Relaxed structures: amorphous SiO2/HfO2 with an oxide layer of 50% Po and 50% Ra

Each slab has the added oxide between SiO2 below and HfO2 above. Learned potentials melted, quenched and relaxed it. DFT then relaxed only its middle, for up to 12 steps.

A slab (Hf24O108Po4Ra4Si24), relaxed in r2SCAN:
164
Lattice="10.5 0 0 0 10.5 0 0 0 30" pbc="T T F"
O 4.413 2.258 5.277
O 3.94 5.146 5.327
O 2.058 3.404 5.466
O 4.41 7.723 5.581
O 2.868 0.084 5.738
O 1.858 6.798 5.736
O 5.436 10.142 5.668
Si 3.628 3.621 5.811
O 9.622 7.086 5.785
O 7.02 7.79 5.943
Si 4.308 0.776 6.026
O 0.536 1.276 5.974
Si 3.434 6.524 6.063
Si 5.616 8.594 6.232
O 0.703 9.109 6.155
O 10.113 3.799 6.306
Si 0.883 2.815 6.395
O 7.891 5.193 6.416
Si 0.564 7.515 6.413
Si 8.194 6.815 6.536
Si 1.424 10.497 6.474
O 8.135 2.381 7.128
Si 8.693 3.921 7.08
O 3.928 3.719 7.4
O 4.317 1.161 7.617
O 3.536 6.479 7.673
O 5.439 8.671 7.849
O 1.507 2.741 7.911
O 0.491 7.145 8.009
O 1.609 0.13 8.096
O 6.822 0.281 8.145
O 8.406 7.182 8.117
Si 7.302 1.797 8.411
Si 4.563 2.6 8.354
O 6.127 2.892 8.452
O 8.848 4.271 8.64
Si 1.221 1.483 8.898
Si 6.03 9.64 8.999
O 10.145 1.345 9.137
Si 9.74 7.282 9.055
Si 3.662 6.136 9.254
O 2.573 4.931 9.592
O 5.154 5.595 9.755
O 7.829 1.795 9.949
O 4.083 2.791 9.878
O 6.922 8.573 9.851
O 9.745 8.62 10.009
O 5.072 10.386 10.006
Si 8.966 4.566 10.185
O 9.691 6.029 10.186
O 3.405 7.442 10.199
O 1.762 2.154 10.295
Si 2.715 3.506 10.364
Si 9.338 1.729 10.479
O 7.454 4.428 10.748
O 9.704 3.288 10.96
Si 6.14 5.311 11.021
Si 6.739 8.204 11.398
O 9.555 0.485 11.48
Si 9.474 9.316 11.497
O 6.867 6.614 11.634
Si 3.714 7.88 11.76
O 2.805 3.895 11.923
O 5.246 8.469 11.987
O 7.986 8.956 12.103
O 5.322 4.554 12.221
Ra 4.78 0.848 12.319
O 2.825 9.081 12.32
O 0.077 8.858 12.537
O 3.559 6.455 12.585
Si 3.817 4.871 12.819
O 7.391 2.08 13.738
Hf 1.446 9.597 13.78
Po 8.21 3.926 13.975
O 2.202 0.966 14.082
O 3.546 4.279 14.272
Po 1.768 2.999 14.497
O 5.96 10.445 14.543
O 9.998 3.345 14.629
O 2.286 8.335 14.997
Si 6.87 1.134 15.074
O 0.029 9.457 15.302
O 7.581 4.593 15.721
O 8.213 0.775 15.911
O 5.971 2.223 15.863
O 9.544 6.585 15.884
Hf 0.839 7.514 16.184
O 1.895 2.964 16.414
Po 7.69 6.852 16.629
O 2.053 6.066 16.687
Ra 3.976 9.725 16.873
Hf 9.463 10.059 16.873
O 4.63 4.53 17.118
O 7.98 8.736 17.385
Ra 9.748 3.603 17.502
Hf 5.677 2.853 17.692
O 0.273 8.434 17.77
O 10.142 0.882 18.099
Po 2.913 4.839 18.091
O 5.205 1.031 18.21
O 7.878 6.065 18.431
O 7.407 2.909 18.636
O 2.564 0.519 18.767
O 2.827 8.101 18.859
O 4.239 3.07 19.387
O 0.758 5.834 19.381
O 0.825 3.025 19.545
O 4.2 5.834 19.518
Hf 0.924 0.961 19.799
Hf 1.018 7.85 19.76
Hf 4.163 0.943 19.988
O 4.882 9.578 20.051
O 0.249 9.627 20.222
Hf 4.141 7.779 20.413
Hf 7.758 6.002 20.481
Ra 7.895 9.654 20.461
Hf 7.697 2.805 20.628
O 9.017 4.4 20.598
Hf 0.631 4.439 20.846
Hf 4.389 4.258 20.944
O 6.409 4.486 20.88
O 9.271 1.601 21.019
O 6.081 7.122 21.02
O 9.317 7.099 21.027
O 2.506 1.429 21.132
O 5.996 1.674 21.061
O 2.376 7.344 21.197
O 2.514 4.622 21.283
O 0.703 3.103 22.739
O 4.204 3.101 22.737
O 7.704 3.101 22.737
O 0.703 8.354 22.746
O 4.202 8.352 22.741
O 7.708 8.351 22.744
O 0.706 0.576 22.936
O 4.206 0.575 22.934
O 7.709 0.574 22.936
O 0.705 5.828 22.939
O 4.204 5.827 22.937
O 7.707 5.826 22.937
Hf 2.456 1.69 23.222
Hf 5.958 1.689 23.221
Hf 9.457 1.69 23.223
Hf 2.455 6.942 23.229
Hf 5.956 6.939 23.228
Hf 9.456 6.942 23.23
Hf 0.704 4.354 24.325
Hf 4.205 4.352 24.323
Hf 7.706 4.352 24.323
Hf 0.706 9.606 24.329
Hf 4.206 9.605 24.325
Hf 7.708 9.604 24.327
O 2.455 0.252 24.749
O 5.957 0.252 24.748
O 2.457 3.059 24.692
O 5.955 3.06 24.691
O 9.453 3.058 24.695
O 2.461 8.311 24.701
O 5.953 8.311 24.696
O 9.454 8.309 24.705
O 9.458 0.251 24.752
O 2.454 5.5 24.752
O 5.955 5.5 24.75
O 9.455 5.499 24.753

A slab (Hf24O108Po4Ra4Si24), relaxed in r2SCAN:
164
Lattice="10.5 0 0 0 10.5 0 0 0 30" pbc="T T F"
O 0.461 9.756 5.238
O 0.655 1.933 5.343
O 9.621 7.134 5.433
O 3.019 0.403 5.67
O 9.746 4.379 5.737
Si 1.363 0.512 5.847
Si 9.87 8.713 5.931
O 8.379 9.39 5.921
Si 10.28 2.947 6.328
Si 9.252 5.818 6.381
O 5.738 10.232 6.35
Si 4.124 10.233 6.728
O 7.651 5.815 6.786
O 3.642 8.702 6.789
O 8.962 2.128 6.866
O 4.944 6.432 6.864
Si 7.14 9.61 6.978
O 2.16 6.698 7.327
O 0.056 8.493 7.384
O 1.25 0.537 7.463
Si 3.674 7.267 7.499
O 0.745 3.134 7.643
Si 6.43 6.566 7.579
O 6.796 8.162 7.642
O 10.139 5.967 7.737
Si 0.728 7.141 7.98
O 7.773 0.113 8.092
O 4.055 0.388 8.221
Si 8.644 1.46 8.318
Si 0.999 1.764 8.5
O 10.048 1.333 9.144
O 7.773 2.607 9.117
O 6.143 5.999 9.1
O 3.961 7.389 9.094
O 2.216 1.766 9.531
Si 3.23 0.468 9.612
O 0.995 7.338 9.553
O 2.388 9.605 9.782
Si 5.016 6.615 10.092
Si 7.514 3.417 10.508
Si 1.524 8.503 10.574
O 5.93 3.167 10.843
O 7.82 4.983 10.775
O 4.152 0.727 10.905
O 4.392 5.383 10.988
O 5.856 7.602 11.084
O 0.15 9.222 11.084
O 8.477 2.669 11.602
Si 4.878 3.997 11.733
O 0.168 4.412 11.698
O 2.27 7.759 11.796
O 3.579 3.071 12.032
Po 7.587 6.887 11.957
Si 3.676 1.429 12.308
Si 9.646 3.368 12.468
O 8.354 8.842 12.464
Si 9.975 8.862 12.507
O 2.159 0.835 12.57
Po 1.312 5.866 12.642
O 10.269 7.215 12.79
O 10.411 2.096 13.099
O 5.603 4.31 13.172
O 4.621 1.121 13.545
Si 0.876 0.905 13.591
O 6.454 6.748 13.629
O 0.098 9.94 13.566
O 8.93 4.22 13.663
Si 5.755 5.443 14.344
O 0.773 5.119 14.481
O 4.235 5.785 14.853
Ra 6.85 1.715 14.99
Si 9.695 4.901 14.976
Ra 3.528 9.511 14.959
O 1.398 1.163 15.071
O 9.025 6.318 15.288
O 6.612 5.027 15.625
Po 2.879 2.913 15.687
O 9.609 3.823 16.158
Si 4.132 6.462 16.396
O 2.803 7.314 16.436
O 4.876 3.13 16.536
O 5.475 7.427 16.482
O 5.546 10.311 16.622
O 3.31 1.163 16.654
Hf 7.701 6.634 16.764
O 1.832 3.712 17.05
O 7.724 8.588 17.177
O 7.079 3.059 17.339
O 4.347 5.318 17.545
O 9.021 0.967 17.645
Si 5.792 4.146 17.607
Hf 9.023 2.964 17.862
O 9.106 6.214 18.091
Hf 5.517 8.81 18.058
Po 4.779 1.276 18.191
O 6.65 5.511 18.178
Ra 1.302 0.558 18.299
Ra 1.411 6.032 18.533
Hf 8.557 9.778 18.567
O 3.896 9.97 18.668
O 10.262 8.734 18.986
O 0.118 2.813 19.068
O 5.431 3.661 19.21
O 4.029 7.627 19.158
O 6.639 10.157 19.152
O 3.183 2.062 19.273
O 6.731 7.62 19.492
O 8.294 3.805 19.586
Hf 5.036 5.98 19.834
Hf 8.318 5.97 19.932
O 3.37 5.02 20.379
O 10.098 5.276 20.62
O 1.681 9.947 20.74
O 8.658 9.879 20.666
Hf 3.302 3.141 20.909
Hf 10.149 3.349 20.934
O 6.648 5.229 20.947
Hf 3.422 8.795 20.91
Hf 6.774 3.272 20.954
Hf 0.074 8.812 21.005
Hf 6.816 8.962 21.055
O 5.037 9.85 21.213
O 8.552 7.405 21.414
O 1.569 7.484 21.383
O 5.073 2.312 21.465
O 8.492 2.279 21.509
O 1.475 2.521 21.454
O 4.967 7.274 21.483
O 3.292 3.409 23.114
O 6.794 3.41 23.114
O 10.295 3.408 23.116
O 3.295 8.659 23.112
O 6.798 8.661 23.111
O 10.298 8.661 23.11
O 3.294 0.882 23.307
O 6.797 0.884 23.308
O 10.294 0.881 23.31
O 3.295 6.133 23.309
O 6.793 6.132 23.309
O 10.292 6.133 23.311
Hf 1.544 1.996 23.598
Hf 5.045 1.997 23.596
Hf 8.546 1.998 23.599
Hf 1.544 7.246 23.594
Hf 5.045 7.248 23.595
Hf 8.542 7.246 23.596
Hf 3.294 4.66 24.699
Hf 6.792 4.66 24.698
Hf 10.293 4.66 24.7
Hf 3.294 9.91 24.696
Hf 6.795 9.911 24.696
Hf 10.295 9.908 24.698
O 1.545 0.556 25.124
O 5.044 0.556 25.121
O 8.544 0.557 25.125
O 1.544 3.365 25.071
O 5.044 3.364 25.069
O 8.546 3.366 25.071
O 1.544 5.806 25.122
O 5.044 5.806 25.123
O 8.541 5.806 25.125
O 1.544 8.615 25.065
O 5.047 8.616 25.066
O 8.545 8.615 25.067

A slab (Hf24O108Po4Ra4Si24), relaxed in r2SCAN:
164
Lattice="10.5 0 0 0 10.5 0 0 0 30" pbc="T T F"
O 3.448 8.718 5.2
O 6.03 9.548 5.33
O 0.634 7.739 5.355
O 8.596 8.468 5.689
O 4.009 0.845 5.797
Si 2.166 7.961 5.926
Si 4.506 9.771 5.912
O 7.993 0.663 5.962
O 9.42 3.087 6.08
Si 7.485 9.611 6.103
O 9.349 5.873 6.172
O 2.666 6.396 6.152
Si 9.773 7.464 6.245
O 10.472 0.589 6.346
O 3.148 3.468 6.264
Si 9.185 1.55 6.64
Si 3.411 1.947 6.859
Si 9.834 4.478 6.886
Si 2.521 4.906 6.861
O 0.948 4.583 7.034
O 1.863 9.152 7.041
Si 1.078 0.036 7.402
O 2.069 1.305 7.518
O 4.611 9.432 7.509
O 7.209 9.273 7.666
O 10.144 7.732 7.821
O 8.902 1.745 8.24
O 4.399 2.02 8.157
O 3.348 5.159 8.218
O 9.188 4.302 8.374
Si 5.838 8.989 8.464
O 0.243 10.16 8.742
O 5.655 7.423 8.852
Si 10.159 8.69 9.17
Si 8.978 3.005 9.296
Si 4.034 2.015 9.732
Si 3.484 4.954 9.8
O 5.821 9.77 9.871
O 8.794 9.118 10.014
O 3.178 0.68 10.091
O 7.571 3.258 10.095
O 3.237 3.384 10.154
Si 6.004 6.552 10.216
O 0.491 7.841 10.244
O 10.209 2.893 10.319
O 5.007 5.295 10.258
O 2.501 6.021 10.484
O 7.496 6.034 10.537
O 5.39 1.934 10.565
O 10.14 5.344 10.92
O 2.732 8.627 10.967
O 7.883 1.019 11.065
Si 1.755 7.311 11.088
Si 6.839 2.288 11.178
Si 8.507 10.069 11.302
Si 3.018 10.17 11.342
Si 5.683 9.243 11.383
O 5.625 7.606 11.455
Si 8.726 5.652 11.606
Si 10.306 3.708 11.791
O 7.163 9.417 12.123
O 4.489 10.045 12.093
O 1.913 0.319 12.297
O 9.805 10.146 12.256
O 8.8 4.214 12.459
O 10.368 2.181 12.596
O 1.199 4.242 12.557
O 6.523 2.66 12.719
O 8.589 6.825 12.727
O 1.474 6.95 12.66
Si 0.438 0.739 12.899
Si 1.725 5.469 13.457
Hf 7.109 7.754 13.669
O 3.289 5.315 13.817
Po 4.611 2.836 13.933
O 5.105 7.938 14.22
O 0.543 0.4 14.447
O 5.152 1.088 14.743
O 8.133 8.968 14.668
Ra 8.118 1.272 14.765
O 0.848 5.674 14.842
Ra 0.224 8.404 14.995
O 9.771 3.171 15.137
O 6.93 6.343 15.154
O 5.508 3.978 15.266
Po 4.824 6.26 15.324
O 3.043 2.485 15.61
Po 9.428 4.993 15.587
Po 3.034 0.495 15.753
O 1.45 0.332 17.076
Ra 7.426 8.445 17.143
O 9.012 0.102 17.169
O 4.715 7.181 17.26
O 9.791 7.164 17.266
O 4.167 0.267 17.415
O 9.235 4.332 17.511
Ra 4.322 3.716 18.117
Hf 10.481 0.267 18.319
O 6.167 5.628 19.022
O 0.821 5.368 19.123
O 0.668 8.988 19.106
O 5.605 1.751 19.215
O 0.249 2.109 19.177
Hf 10.132 7.156 19.176
O 5.982 9.084 19.196
Hf 9.784 3.964 19.342
Hf 4.88 7.204 19.296
Hf 4.538 0.047 19.35
O 8.55 8.245 19.724
O 3.48 5.971 19.82
O 3.572 8.691 19.985
O 2.751 0.559 20.126
O 8.038 3.387 20.099
O 8.963 5.714 20.15
O 2.812 3.453 20.379
O 8.152 0.422 20.491
Hf 7.063 5.28 20.718
Hf 6.838 1.926 20.75
Hf 1.532 2.009 20.804
Hf 1.953 5.261 20.764
Hf 1.798 9.134 20.77
Hf 7.239 9.195 20.797
O 0.91 7.245 21.12
O 6.05 7.185 21.169
O 0.559 0.194 21.318
O 5.639 0.164 21.287
O 5.842 3.739 21.323
O 0.397 3.759 21.27
O 1.755 1.978 22.907
O 7.005 1.968 22.908
O 1.757 5.466 22.902
O 7.006 5.47 22.905
O 1.757 8.969 22.907
O 7.008 8.964 22.908
O 4.48 1.967 23.101
O 9.728 1.972 23.099
O 4.482 5.467 23.098
O 9.731 5.47 23.095
O 4.481 8.966 23.099
O 9.733 8.972 23.101
Hf 0.345 0.223 23.391
Hf 5.596 0.217 23.392
Hf 0.348 3.721 23.389
Hf 5.596 3.719 23.391
Hf 0.348 7.218 23.386
Hf 5.6 7.216 23.391
Hf 3.011 1.969 24.49
Hf 8.262 1.969 24.491
Hf 3.012 5.466 24.487
Hf 8.265 5.467 24.489
Hf 3.013 8.966 24.489
Hf 8.263 8.967 24.49
O 1.719 0.224 24.86
O 4.159 0.215 24.914
O 6.968 0.218 24.861
O 9.409 0.22 24.916
O 1.72 3.724 24.864
O 4.162 3.717 24.915
O 6.971 3.721 24.861
O 9.412 3.719 24.914
O 1.721 7.218 24.858
O 4.161 7.216 24.915
O 6.972 7.219 24.865
O 9.413 7.217 24.911

A slab (Hf24O108Po4Ra4Si24), relaxed in r2SCAN:
164
Lattice="10.5 0 0 0 10.5 0 0 0 30" pbc="T T F"
O 0.962 0.732 5.418
O 6.463 9.793 5.364
O 8.982 10.395 5.425
O 3.79 0.089 5.646
O 8.366 7.775 5.602
O 9.45 2.54 5.666
O 7.145 3.904 5.745
Si 7.912 9.303 5.943
Si 9.97 1.032 6.025
O 9.337 5.275 5.975
O 4.889 5.607 6.048
O 4.597 8.189 6.093
Si 5.062 9.721 6.202
Si 2.286 0.317 6.282
O 4.737 3.018 6.288
Si 8.681 3.822 6.313
Si 5.747 4.28 6.48
Si 9.066 6.73 6.657
Si 4.341 6.861 6.953
O 0.046 7.358 6.987
O 1.889 9.407 6.993
O 2.49 1.681 7.155
O 2.732 6.909 7.299
Si 3.699 2.698 7.478
O 9.979 0.842 7.641
Si 1.471 7.931 7.551
O 7.829 9.237 7.577
O 5.452 10.163 7.741
O 8.748 3.639 7.933
O 8.011 6.479 7.917
O 3.157 4.156 8.018
O 6.177 4.528 8.031
O 5.326 6.929 8.263
Si 6.609 5.971 8.637
Si 6.807 9.943 8.632
O 4.516 2.015 8.697
O 0.675 4.201 8.657
O 7.648 0.788 9.025
O 1.407 8.202 9.129
Si 9.296 0.915 9.163
Si 9.704 3.837 9.245
Si 2.152 4.436 9.318
O 2.551 5.933 9.717
O 6.941 8.834 9.82
O 9.622 2.35 9.866
Si 4.375 0.991 9.957
O 4.511 9.834 9.986
O 6.475 6.138 10.224
Si 1.972 7.289 10.323
O 9.807 10.361 10.294
O 9.2 4.934 10.365
O 2.883 1.122 10.549
O 2.193 3.655 10.735
O 5.641 1.358 10.88
Si 6.773 7.649 10.886
Po 6.374 3.304 11.236
O 0.716 7.027 11.245
O 3.116 7.977 11.197
Si 4.267 9.055 11.402
O 8.117 7.166 11.602
Si 8.711 5.63 11.805
O 5.594 8.204 11.867
Si 10.075 10.35 11.937
Si 2.608 0.768 12.124
O 1.163 0.094 12.214
Si 1.825 3.478 12.358
O 7.619 4.652 12.454
O 9.858 8.842 12.532
O 3.776 10.147 12.519
O 0.299 3.04 12.61
Si 0.174 7.459 12.693
O 9.158 0.85 12.783
O 2.722 2.177 12.881
O 5.597 2.93 12.94
O 9.792 6.058 12.964
O 2.152 4.785 13.209
O 1.179 7.471 13.924
Po 6.762 0.773 13.975
Hf 9.922 2.302 14.312
O 7.925 2.339 14.633
Hf 1.161 5.586 14.825
Ra 5.938 4.473 15.06
O 7.607 9.915 15.1
O 10.486 3.937 15.356
O 5.561 1.252 15.473
O 2.58 0.015 15.556
Po 8.888 8.108 15.605
O 10.448 1.068 15.72
O 2.791 5.887 15.805
Po 3.193 8.588 15.837
O 10.185 6.431 16.045
O 3.854 3.046 16.429
O 7.266 7.34 16.433
Hf 3.998 1.047 16.936
O 7.843 4.617 16.909
O 9.511 9.251 17.065
O 4.477 9.383 17.105
O 1.736 8.565 17.192
Hf 0.814 10.45 17.169
Ra 7.817 1.245 17.402
Hf 3.284 4.611 17.41
Hf 9.829 4.853 17.459
O 4.996 5.808 17.55
O 1.332 4.644 17.896
O 2.292 1.032 17.988
Hf 6.922 6.085 18.057
O 5.211 1.06 18.529
O 9.08 6.342 18.645
O 9.442 3.366 18.802
O 10.297 0.414 18.888
O 3.808 3.862 19.164
O 6.898 4.603 19.585
O 6.843 7.317 19.683
O 7.477 10.326 19.737
Ra 3.735 7.448 19.811
Ra 1.701 2.56 20.134
Hf 5.65 0.5 20.403
Hf 9.192 0.165 20.494
Hf 8.455 3.614 20.506
Hf 5.251 3.768 20.488
Hf 8.601 7.148 20.477
O 6.908 2.291 20.645
O 9.664 8.806 21.009
O 4.729 9.365 21.009
O 4.398 1.979 21.113
O 9.68 2.025 21.134
O 9.38 5.401 21.102
O 4.638 5.462 21.183
O 3.073 0.245 22.733
O 8.326 0.251 22.718
O 3.074 3.735 22.739
O 8.326 3.747 22.719
O 3.076 7.233 22.732
O 8.328 7.245 22.716
O 0.351 0.247 22.928
O 5.596 0.247 22.916
O 0.351 3.745 22.931
O 5.598 3.745 22.922
O 0.354 7.247 22.923
O 5.6 7.243 22.912
Hf 4.479 1.995 23.218
Hf 9.735 1.997 23.21
Hf 4.481 5.493 23.217
Hf 9.737 5.497 23.206
Hf 4.483 8.993 23.21
Hf 9.738 8.997 23.207
Hf 1.818 0.243 24.319
Hf 7.067 0.247 24.301
Hf 1.816 3.742 24.323
Hf 7.07 3.747 24.304
Hf 1.818 7.242 24.317
Hf 7.069 7.246 24.299
O 0.666 1.994 24.747
O 3.11 1.987 24.697
O 5.918 1.997 24.738
O 8.357 2.001 24.676
O 0.666 5.497 24.744
O 3.109 5.492 24.692
O 5.919 5.5 24.738
O 8.358 5.501 24.671
O 0.667 8.995 24.745
O 3.11 8.988 24.68
O 5.918 8.997 24.731
O 8.357 8.998 24.668

A slab (Hf24O108Po4Ra4Si24), relaxed in r2SCAN:
164
Lattice="10.5 0 0 0 10.5 0 0 0 30" pbc="T T F"
O 3.967 4.629 5.172
O 3.258 1.998 5.408
O 1.226 3.705 5.464
O 4.621 7.228 5.505
Si 2.859 3.557 5.767
O 6.643 5.344 5.835
Si 5.016 5.669 5.919
O 9.648 1.973 6.236
O 9.304 4.615 6.215
O 6.356 9.007 6.17
O 3.869 9.921 6.224
O 8.404 7.239 6.273
Si 10.417 3.417 6.446
Si 4.815 8.59 6.439
O 8.76 9.915 6.397
Si 8.084 5.656 6.6
Si 3.644 0.997 6.654
Si 7.81 8.662 6.802
Si 8.967 0.831 7.184
O 5.014 1.647 7.243
O 2.965 3.715 7.379
O 4.716 5.544 7.497
O 7.546 1.38 7.743
O 2.458 1.23 7.796
O 0.539 3.223 7.965
O 4.599 8.04 7.969
O 8.011 5.58 8.229
O 2.336 6.853 8.153
Si 2.073 2.758 8.331
Si 6.07 1.26 8.39
Si 3.93 6.607 8.395
O 7.625 8.585 8.435
O 9.85 0.458 8.479
O 5.637 10.237 8.758
O 10.43 6.488 8.953
O 0.984 8.976 9.044
Si 1.228 7.382 9.201
Si 9.032 5.85 9.429
O 6.051 2.304 9.656
Si 0.027 10.119 9.671
O 2.264 2.923 9.871
O 4.038 6.254 10.004
Si 8.031 8.463 9.982
O 9.255 4.435 10.111
O 8.37 6.936 10.423
O 9.31 9.357 10.438
O 0.901 0.451 10.739
O 1.675 7.016 10.714
Po 5.087 9.816 10.909
O 6.846 8.892 10.955
Si 6.601 2.279 11.188
O 8.252 2.272 11.233
Si 2.951 6.154 11.261
Si 1.854 3.216 11.394
Si 9.218 3.57 11.454
O 2.537 4.631 11.677
O 5.968 0.907 11.826
O 0.269 3.25 11.774
O 6.164 3.575 12.063
Si 1.682 0.535 12.199
O 2.495 1.973 12.2
O 2.715 9.836 12.415
O 8.563 4.481 12.64
O 6.416 6.157 12.557
O 3.34 6.737 12.666
O 5.104 8.649 12.708
Si 6.942 4.676 13.043
O 0.5 0.793 13.267
Si 5.993 7.471 13.455
Po 9.368 8.182 13.619
Hf 3.186 8.33 13.945
O 7.347 8.071 14.119
O 0.953 8.656 14.119
O 9.084 10.011 14.524
O 6.766 4.479 14.6
Si 10.3 0.622 14.708
O 4.998 7.123 14.666
O 9.513 1.995 15.169
Ra 3.88 4.808 15.204
O 9.641 7.048 15.235
O 3.983 9.641 15.16
Po 9.847 4.09 15.37
O 2.45 7.287 15.574
O 1.26 3.924 15.669
O 0.825 0.154 15.865
Po 0.871 8.485 16.265
Ra 7.25 0.758 16.686
Si 4.159 9.943 16.733
Ra 7.008 6.717 16.788
O 4.471 1.005 16.87
O 9.217 4.277 17.243
O 2.662 9.463 17.418
O 5.213 4.746 17.488
O 5.391 9.167 17.501
O 9.29 9.342 17.504
Ra 2.137 2.026 17.553
O 7.362 2.621 19.073
O 0.131 2.709 19.158
Hf 5.695 3.982 19.175
O 7.442 5.238 19.178
O 0.499 7.853 19.181
O 7.318 10.415 19.204
O 4.109 2.757 19.256
Hf 9.01 3.865 19.317
O 3.956 7.799 19.337
O 7.396 7.925 19.292
Hf 2.249 9.047 19.432
Hf 9.126 9.226 19.429
O 0.891 0.01 19.625
Hf 5.614 9.235 19.646
O 3.71 10.394 19.744
O 5.436 5.425 20.614
O 9.472 5.412 20.553
O 2.148 5.567 20.55
Hf 7.435 6.566 20.732
Hf 7.391 1.325 20.769
Hf 0.301 1.551 20.77
Hf 4.077 1.574 20.823
Hf 0.503 6.646 20.821
O 9.162 0.247 20.854
Hf 3.833 6.553 20.864
O 5.721 0.199 21.085
O 9.044 2.782 21.215
O 9.156 7.896 21.223
O 2.173 2.261 21.269
O 5.778 2.739 21.278
O 5.734 7.912 21.273
O 2.168 8.093 21.299
O 0.425 1.53 22.924
O 3.93 1.531 22.929
O 7.427 1.533 22.927
O 0.428 6.78 22.925
O 3.929 6.781 22.927
O 7.423 6.781 22.929
O 0.429 4.056 23.12
O 3.931 4.058 23.12
O 7.424 4.059 23.122
O 0.428 9.308 23.12
O 3.93 9.307 23.121
O 7.426 9.309 23.119
Hf 2.18 2.942 23.408
Hf 5.677 2.941 23.412
Hf 9.176 2.942 23.409
Hf 2.178 8.193 23.406
Hf 5.678 8.191 23.41
Hf 9.177 8.193 23.409
Hf 0.429 0.28 24.509
Hf 3.93 0.277 24.512
Hf 7.428 0.278 24.511
Hf 0.429 5.528 24.508
Hf 3.93 5.527 24.511
Hf 7.427 5.527 24.513
O 2.174 1.573 24.881
O 5.682 1.571 24.887
O 9.18 1.572 24.884
O 2.181 4.38 24.935
O 5.676 4.377 24.942
O 9.177 4.378 24.935
O 2.175 6.822 24.878
O 5.678 6.82 24.885
O 9.18 6.819 24.879
O 2.18 9.632 24.933
O 5.679 9.629 24.938
O 9.177 9.63 24.935

A slab (Hf24O108Po4Ra4Si24), relaxed in r2SCAN:
164
Lattice="10.5 0 0 0 10.5 0 0 0 30" pbc="T T F"
O 2.502 4.258 5.138
O 5.231 5.897 5.36
O 10.445 3.09 5.556
Si 3.899 4.96 5.787
O 7.493 2.953 5.982
O 7.966 6.501 6.017
O 4.702 3.563 6.115
Si 1.437 3.488 6.151
Si 9.06 3.06 6.497
Si 6.396 6.218 6.504
O 0.376 6.528 6.529
O 2.119 2.193 6.815
O 3.147 6.063 6.76
Si 6.14 3.351 6.864
Si 9.309 6.097 6.9
O 9.16 4.525 7.141
O 6.425 4.864 7.441
O 5.918 7.503 7.36
O 9.197 1.808 7.53
O 1.319 4.409 7.511
Si 1.668 5.991 7.45
O 5.834 2.175 7.934
O 5.696 10.062 8.098
O 3.481 0.656 8.18
O 9.209 6.753 8.348
Si 2.323 1.757 8.367
Si 6.169 8.598 8.519
Si 5.029 0.92 8.598
O 7.749 8.847 8.711
O 0.892 1.212 8.889
O 1.892 6.64 8.93
Si 9.854 1.72 9.012
O 3.067 2.909 9.324
Si 8.82 7.885 9.435
O 4.39 5.45 9.561
O 9.833 3.177 9.671
O 5.493 7.918 9.828
O 10.078 8.801 9.92
O 9.179 0.706 10.089
O 5.287 0.968 10.179
Si 3.619 4.171 10.23
O 10.238 5.555 10.424
Si 1.283 6.054 10.358
Si 4.997 6.59 10.595
Si 9.377 4.189 10.844
O 2.251 4.821 10.85
O 8.061 7.391 10.796
O 7.731 4.076 10.891
Si 9.819 10.009 11
O 4.814 3.563 11.218
O 1.383 7.342 11.337
O 3.173 9.534 11.393
O 6.049 5.82 11.55
O 3.882 7.045 11.648
Po 3.86 0.984 11.665
O 0.602 0.018 11.84
Si 6.324 4.229 11.772
Si 2.704 8.086 11.933
O 8.8 9.45 12.14
Si 7.834 8.136 12.233
O 9.962 3.875 12.306
O 2.03 2.134 12.572
O 6.397 8.739 12.719
O 5.287 0.653 13.018
Si 1.131 0.921 13.119
O 6.535 3.618 13.232
O 8.252 7.027 13.342
O 2.323 8.072 13.515
Si 5.803 9.814 13.814
O 2.259 0.105 14.018
O 10.401 1.226 14.124
Po 9.184 2.953 14.096
Po 0.95 5.663 14.064
O 4.472 9.159 14.498
Si 2.826 9.195 14.609
O 2.73 5.232 14.689
O 6.024 5.881 14.716
Si 7.552 6.368 14.683
O 6.886 10.274 14.906
O 0.282 3.856 14.981
O 8.313 4.951 15.009
Hf 6.415 3.848 15.425
O 0.154 6.748 15.527
O 5.427 2.163 15.836
O 8.005 2.578 15.91
O 7.771 7.477 15.862
Ra 2.729 2.848 16.011
Po 9.491 8.59 16.041
O 2.329 8.864 16.055
Hf 6.863 0.848 16.619
Ra 4.216 6.773 16.6
O 5.917 4.578 17.204
O 8.595 10.256 17.265
O 2.643 4.879 17.492
O 5.665 10.237 17.673
O 9.776 7.907 17.8
Ra 9.348 4.962 17.955
Ra 2.576 10.034 18.455
O 7.186 2.493 18.796
O 3.957 2.851 19.049
O 4.274 8.074 19.043
O 0.812 3.341 19.057
Hf 5.803 3.995 19.167
O 7.54 8.127 19.186
Hf 9.108 9.572 19.292
Hf 2.519 4.447 19.355
Hf 5.868 9.349 19.484
O 0.516 9.064 19.561
O 7.125 5.311 19.822
O 9.636 0.992 19.858
O 4.38 5.3 19.996
O 1.989 6.254 20.067
O 7.403 10.476 20.244
O 4.653 0.159 20.31
O 9.618 6.2 20.311
O 2.079 0.951 20.538
Hf 7.74 1.896 20.639
Hf 0.538 2.203 20.679
Hf 3.866 1.838 20.833
Hf 7.788 6.915 20.768
Hf 3.899 7.113 20.752
Hf 0.573 7.522 20.79
O 5.851 2.897 21.11
O 5.792 8.022 21.21
O 9.248 3.124 21.282
O 2.335 3.373 21.281
O 2.416 8.387 21.336
O 9.202 8.527 21.268
O 0.555 1.943 22.903
O 4.052 1.943 22.903
O 7.554 1.946 22.902
O 0.556 7.194 22.905
O 4.053 7.194 22.906
O 7.557 7.194 22.905
O 0.56 4.471 23.099
O 4.059 4.47 23.099
O 7.56 4.472 23.097
O 0.559 9.719 23.099
O 4.058 9.719 23.099
O 7.559 9.72 23.096
Hf 2.309 3.355 23.389
Hf 5.809 3.356 23.386
Hf 9.309 3.357 23.387
Hf 2.308 8.605 23.39
Hf 5.808 8.607 23.388
Hf 9.308 8.607 23.389
Hf 0.559 0.692 24.487
Hf 4.059 0.692 24.487
Hf 7.559 0.693 24.485
Hf 0.561 5.941 24.489
Hf 4.061 5.94 24.489
Hf 7.56 5.941 24.488
O 2.305 1.985 24.862
O 5.806 1.986 24.858
O 9.306 1.986 24.858
O 2.312 4.793 24.914
O 5.811 4.795 24.913
O 9.31 4.795 24.912
O 2.306 7.235 24.864
O 5.806 7.236 24.86
O 9.309 7.236 24.862
O 2.309 10.044 24.913
O 5.81 10.045 24.912
O 9.309 10.044 24.912
